Relaxed structures: Ti5Ge3N

One point defect at a time was put into Ti5Ge3N: Ti vacancy (8-fold site); N-on-Ge antisite. The perfect cell has 36 atoms. Its lattice was held, and the atoms relaxed.

Ti5Ge3N (P63/mcm), relaxed in r2SCAN+D3(BJ)-ATM:
{"group": "P6_3/mcm", "cell": {"a": 7.471, "c": 5.216}, "sites": [["Ge", "6g", 0, 0.407, 0.75], ["N", "2b", 0, 0, 0], ["Ti", "4d", "1/3", "2/3", 0], ["Ti", "6g", 0, 0.2266, 0.25]]}

A neutral Ti vacancy (8-fold site) in Ti5Ge3N (P63/mcm), 36-atom cell, relaxed in r2SCAN:
{"group": "P312", "cell": {"a": 7.497, "c": 10.476}, "sites": [["Ge", "6l", 0.0026, 0.4083, 0.3735], ["Ge", "6l", 0.0058, 0.4116, 0.8811], ["N", "1a", 0, 0, 0], ["N", "1b", 0, 0, 0.5], ["N", "2g", 0, 0, 0.2495], ["Ti", "1d", "1/3", "2/3", 0.5], ["Ti", "1e", "2/3", "1/3", 0], ["Ti", "1f", "2/3", "1/3", 0.5], ["Ti", "2h", "1/3", "2/3", 0.2399], ["Ti", "2i", "2/3", "1/3", 0.2505], ["Ti", "6l", 0.2256, 0.0032, 0.1265], ["Ti", "6l", 0.2263, 0.0015, 0.6241]]}

A neutral Ti vacancy (8-fold site) in Ti5Ge3N (P63/mcm), 36-atom cell, relaxed in PBEsol:
{"group": "P312", "cell": {"a": 7.448, "c": 10.387}, "sites": [["Ge", "6l", 0.0024, 0.4082, 0.3734], ["Ge", "6l", 0.0068, 0.4121, 0.8817], ["N", "1a", 0, 0, 0], ["N", "1b", 0, 0, 0.5], ["N", "2g", 0, 0, 0.2499], ["Ti", "1d", "1/3", "2/3", 0.5], ["Ti", "1e", "2/3", "1/3", 0], ["Ti", "1f", "2/3", "1/3", 0.5], ["Ti", "2h", "1/3", "2/3", 0.2406], ["Ti", "2i", "2/3", "1/3", 0.25], ["Ti", "6l", 0.2255, 0.0035, 0.1265], ["Ti", "6l", 0.2258, 0.0012, 0.6244]]}

A neutral Ti vacancy (8-fold site) in Ti5Ge3N (P63/mcm), 36-atom cell, relaxed in r2SCAN+D3(BJ)-ATM:
{"group": "P312", "cell": {"a": 7.471, "c": 10.433}, "sites": [["Ge", "6l", 0.0026, 0.4082, 0.3735], ["Ge", "6l", 0.0061, 0.4117, 0.8812], ["N", "1a", 0, 0, 0], ["N", "1b", 0, 0, 0.5], ["N", "2g", 0, 0, 0.2494], ["Ti", "1d", "1/3", "2/3", 0.5], ["Ti", "1e", "2/3", "1/3", 0], ["Ti", "1f", "2/3", "1/3", 0.5], ["Ti", "2h", "1/3", "2/3", 0.2399], ["Ti", "2i", "2/3", "1/3", 0.2505], ["Ti", "6l", 0.2262, 0.0031, 0.1264], ["Ti", "6l", 0.2268, 0.0015, 0.6242]]}

A neutral N-on-Ge antisite in Ti5Ge3N (P63/mcm), 36-atom cell, relaxed in r2SCAN:
36
Lattice="7.4965 0 0 -3.7483 6.4922 0 0 0 10.4761" pbc="T T T"
N 7.478 0.003 0.014
Ti 3.812 1.847 0.085
Ti 0.064 4.652 0.085
N 4.909 0.003 0.855
Ti 6.475 1.384 1.329
Ge 1.487 2.651 1.295
Ge 5.235 3.848 1.295
Ti 2.726 5.115 1.329
Ti 1.526 0.003 1.388
Ti 3.747 2.029 2.61
Ti -0.001 4.47 2.61
N 7.373 0.003 2.664
Ge -1.527 2.655 3.871
Ge 2.221 3.844 3.871
Ge 3.012 0.003 3.974
Ti 0.825 1.488 3.97
Ti 4.573 5.011 3.97
Ti 5.835 0.003 4.058
Ti 3.744 2.181 5.238
Ti -0.004 4.318 5.238
N 0.014 0.003 5.274
Ti 1.703 0.003 6.543
Ge 4.451 0.003 6.582
Ti -0.839 1.475 6.589
Ge 1.532 2.647 6.557
Ge -2.216 3.852 6.557
Ti 2.909 5.024 6.589
N 7.463 0.003 7.886
Ti 3.763 2.192 7.9
Ti 0.015 4.307 7.9
Ge 2.962 0.003 8.979
Ti 5.767 0.003 9.182
Ti 0.801 1.462 9.186
Ti 4.55 5.037 9.186
Ge -1.525 2.705 9.259
Ge 2.223 3.794 9.259

A neutral N-on-Ge antisite in Ti5Ge3N (P63/mcm), 36-atom cell, relaxed in PBEsol:
36
Lattice="7.4477 0 0 -3.7238 6.4499 0 0 0 10.3875" pbc="T T T"
N 7.418 0.003 0.014
Ti 3.786 1.828 0.086
Ti 0.062 4.628 0.086
N 4.852 0.003 0.873
Ti 6.436 1.37 1.318
Ge 1.473 2.633 1.287
Ge 5.197 3.823 1.287
Ti 2.712 5.086 1.318
Ti 1.529 0.003 1.366
N 7.338 0.003 2.644
Ti 3.73 1.991 2.581
Ti 0.006 4.466 2.581
Ge -1.514 2.644 3.831
Ge 2.209 3.812 3.831
Ti 0.817 1.47 3.929
Ti 4.541 4.987 3.929
Ge 2.989 0.003 3.969
Ti 5.791 0.003 4.009
N 0.008 0.003 5.23
Ti 3.723 2.172 5.191
Ti 0 4.284 5.191
Ti 1.687 0.003 6.491
Ge 4.421 0.003 6.523
Ti -0.831 1.46 6.532
Ge 1.523 2.628 6.502
Ge -2.2 3.828 6.502
Ti 2.893 4.997 6.532
N 7.419 0.003 7.82
Ti 3.737 2.181 7.831
Ti 0.014 4.276 7.831
Ge 2.942 0.003 8.9
Ti 5.733 0.003 9.116
Ti 0.796 1.453 9.111
Ti 4.52 5.004 9.111
Ge -1.516 2.686 9.181
Ge 2.208 3.771 9.181

A neutral N-on-Ge antisite in Ti5Ge3N (P63/mcm), 36-atom cell, relaxed in r2SCAN+D3(BJ)-ATM:
36
Lattice="7.4707 0 0 -3.7353 6.4698 0 0 0 10.433" pbc="T T T"
N 7.448 0.003 0.014
Ti 3.793 1.847 0.083
Ti 0.058 4.63 0.083
N 4.872 0.003 0.88
Ti 6.454 1.384 1.326
Ge 1.481 2.641 1.291
Ge 5.216 3.835 1.291
Ti 2.719 5.092 1.326
Ti 1.534 0.003 1.377
Ti 3.739 2.012 2.593
Ti 0.004 4.465 2.593
N 7.353 0.003 2.651
Ge -1.519 2.648 3.852
Ge 2.216 3.828 3.852
Ge 3.001 0.003 3.966
Ti 5.809 0.003 4.036
Ti 0.826 1.486 3.951
Ti 4.561 4.99 3.951
N 0.011 0.003 5.25
Ti 3.734 2.175 5.215
Ti -0.001 4.302 5.215
Ti 1.7 0.003 6.515
Ge 1.528 2.636 6.53
Ge -2.208 3.841 6.53
Ge 4.434 0.003 6.554
Ti -0.84 1.474 6.561
Ti 2.895 5.002 6.561
N 7.436 0.003 7.853
Ti 3.751 2.186 7.866
Ti 0.016 4.29 7.866
Ge 2.952 0.003 8.942
Ti 5.741 0.003 9.146
Ti 0.802 1.461 9.148
Ti 4.537 5.015 9.148
Ge -1.52 2.694 9.224
Ge 2.215 3.782 9.224
